Relaxed structures: F-43m CuBr(110) on Pnma LaRhO3(001)

2 cells of CuBr(110) on 1 of LaRhO3(001), with [001] along [100]; the film is strained by +1.7% and −0.9% in the plane and −0.7% along its normal. The learned potential PET-MAD placed the film on the substrate, for up to three pairs of terminations. DFT then relaxed up to 6 Å on each side of the interface, with the rest of the substrate held and the rest of the film rigid, and the same atoms of each slab alone.

The interface (24 Br, 24 Cu, 16 La, 48 O and 16 Rh atoms), relaxed in r2SCAN+rVV10:
128
Lattice="5.7208 0 0 0 7.8813 0 0 0 57.6" pbc="T T F"
O 0.982 4.111 6.606
O 0.984 7.739 6.604
O 2.727 1.978 7.12
La 0.284 1.984 7.422
La 5.539 5.925 7.406
Rh 2.677 0.033 7.621
Rh 2.677 3.927 7.624
O 3.069 5.92 7.822
O 4.553 0.377 8.574
O 4.543 3.576 8.578
O 1.75 0.349 9.336
O 1.717 3.548 9.312
O 0.168 5.913 9.7
La 3.262 1.971 10.173
Rh 5.713 0.002 10.251
Rh 5.709 3.942 10.252
La 2.562 5.909 10.298
O 5.594 1.973 10.816
O 3.999 4.339 11.345
O 4.007 7.477 11.348
O 1.146 4.331 11.944
O 1.146 7.491 11.944
O 2.73 1.97 12.485
La 5.374 5.911 12.939
Rh 2.86 0 13.022
Rh 2.86 3.941 13.022
La 0.347 1.97 13.104
O 2.991 5.911 13.558
O 4.575 0.39 14.099
O 4.575 3.55 14.099
O 1.715 0.39 14.701
O 1.715 3.55 14.701
O 0.131 5.911 15.242
La 3.208 1.97 15.696
Rh 0 0 15.778
Rh 0 3.941 15.778
La 2.513 5.911 15.861
O 5.59 1.97 16.315
O 4.006 4.331 16.856
O 4.006 7.491 16.856
O 1.146 4.331 17.458
O 1.146 7.491 17.458
O 2.73 1.97 17.998
Rh 2.86 0 18.535
Rh 2.86 3.941 18.535
La 5.374 5.911 18.452
La 0.347 1.97 18.618
O 2.991 5.911 19.072
O 4.575 0.39 19.613
O 4.575 3.55 19.613
O 1.715 0.39 20.214
O 1.715 3.55 20.214
O 0.131 5.911 20.755
La 3.208 1.97 21.209
Rh 0 0 21.292
Rh 0 3.941 21.292
La 2.513 5.911 21.375
O 5.59 1.97 21.829
O 4.006 4.331 22.37
O 4.006 7.491 22.37
O 1.16 4.32 22.965
O 1.158 7.505 22.964
O 2.736 1.973 23.515
La 5.393 5.916 23.935
Rh 2.87 0.012 24.052
La 0.353 1.968 24.138
Rh 2.868 3.934 24.059
O 3.006 5.914 24.567
O 4.591 0.374 25.082
O 4.585 3.564 25.092
O 1.71 0.389 25.731
O 1.708 3.56 25.744
O 0.164 5.91 26.25
Rh 5.622 3.947 26.782
La 2.552 5.912 26.821
Rh 5.63 7.874 26.783
La 3.046 1.964 26.905
O 5.414 1.972 27.331
O 3.893 7.66 27.74
O 3.893 4.164 27.766
Br 1.124 7.746 29.05
Br 1.112 4.042 29.156
Cu 5.184 1.935 29.268
Cu 4.249 4.739 29.497
Cu 4.136 7.255 29.542
Br 3.917 1.811 31.184
Cu 2.64 3.868 31.193
Br 4.003 5.946 31.468
Br 1.278 0.014 33.022
Cu 5.426 1.802 33.112
Br 1.126 3.84 33.091
Cu 0.017 5.957 33.402
Br 3.997 1.93 35.076
Cu 2.567 3.9 35.076
Br 3.997 5.87 35.076
Cu 2.567 7.841 35.076
Cu 5.427 1.93 37.052
Br 1.137 3.9 37.052
Cu 5.427 5.87 37.052
Br 1.137 7.841 37.052
Br 3.997 1.93 39.027
Cu 2.567 3.9 39.027
Br 3.997 5.87 39.027
Cu 2.567 7.841 39.027
Cu 5.427 1.93 41.002
Br 1.137 3.9 41.002
Cu 5.427 5.87 41.002
Br 1.137 7.841 41.002
Br 3.997 1.93 42.978
Cu 2.567 3.9 42.978
Br 3.997 5.87 42.978
Cu 2.567 7.841 42.978
Cu 5.427 1.93 44.953
Br 1.137 3.9 44.953
Cu 5.427 5.87 44.953
Br 1.137 7.841 44.953
Br 3.825 1.939 46.773
Br 3.825 5.879 46.773
Cu 2.432 3.904 47.181
Cu 2.432 7.844 47.181
Br 0.751 3.936 48.866
Br 0.751 7.877 48.866
Cu 4.837 1.973 48.957
Cu 4.837 5.914 48.957
Cu 3.066 3.915 49.717
Cu 3.066 7.855 49.717
Br 3.645 1.946 50.989
Br 3.645 5.886 50.989

The strained slab of F-43m CuBr(110) alone (24 Br and 24 Cu atoms), relaxed in r2SCAN+rVV10:
48
Lattice="5.7208 0 0 0 7.8813 0 0 0 35.84" pbc="T T F"
Br 0.796 3.897 6.944
Br 0.81 7.834 6.938
Cu 0.214 1.917 8.213
Cu 0.203 5.868 8.207
Cu 1.973 3.903 8.982
Cu 1.971 7.861 8.985
Br 3.623 1.938 9.077
Br 3.619 5.88 9.074
Cu 5.317 1.912 10.748
Cu 5.314 5.852 10.743
Br 0.981 3.889 11.174
Br 0.981 7.827 11.175
Br 4.019 1.914 12.989
Cu 2.589 3.885 12.989
Br 4.019 5.855 12.989
Cu 2.589 7.825 12.989
Cu 5.449 1.914 14.964
Br 1.159 3.885 14.964
Cu 5.449 5.855 14.964
Br 1.159 7.825 14.964
Br 4.019 1.914 16.94
Cu 2.589 3.885 16.94
Br 4.019 5.855 16.94
Cu 2.589 7.825 16.94
Cu 5.449 1.914 18.915
Br 1.159 3.885 18.915
Cu 5.449 5.855 18.915
Br 1.159 7.825 18.915
Br 4.019 1.914 20.89
Cu 2.589 3.885 20.89
Br 4.019 5.855 20.89
Cu 2.589 7.825 20.89
Cu 5.449 1.914 22.866
Br 1.159 3.885 22.866
Cu 5.449 5.855 22.866
Br 1.159 7.825 22.866
Br 3.848 1.923 24.686
Br 3.848 5.864 24.686
Cu 2.454 3.888 25.094
Cu 2.454 7.829 25.094
Br 0.773 3.921 26.779
Br 0.773 7.861 26.779
Cu 4.859 1.958 26.87
Cu 4.859 5.898 26.87
Cu 3.088 3.899 27.63
Cu 3.088 7.84 27.63
Br 3.667 1.93 28.902
Br 3.667 5.871 28.902
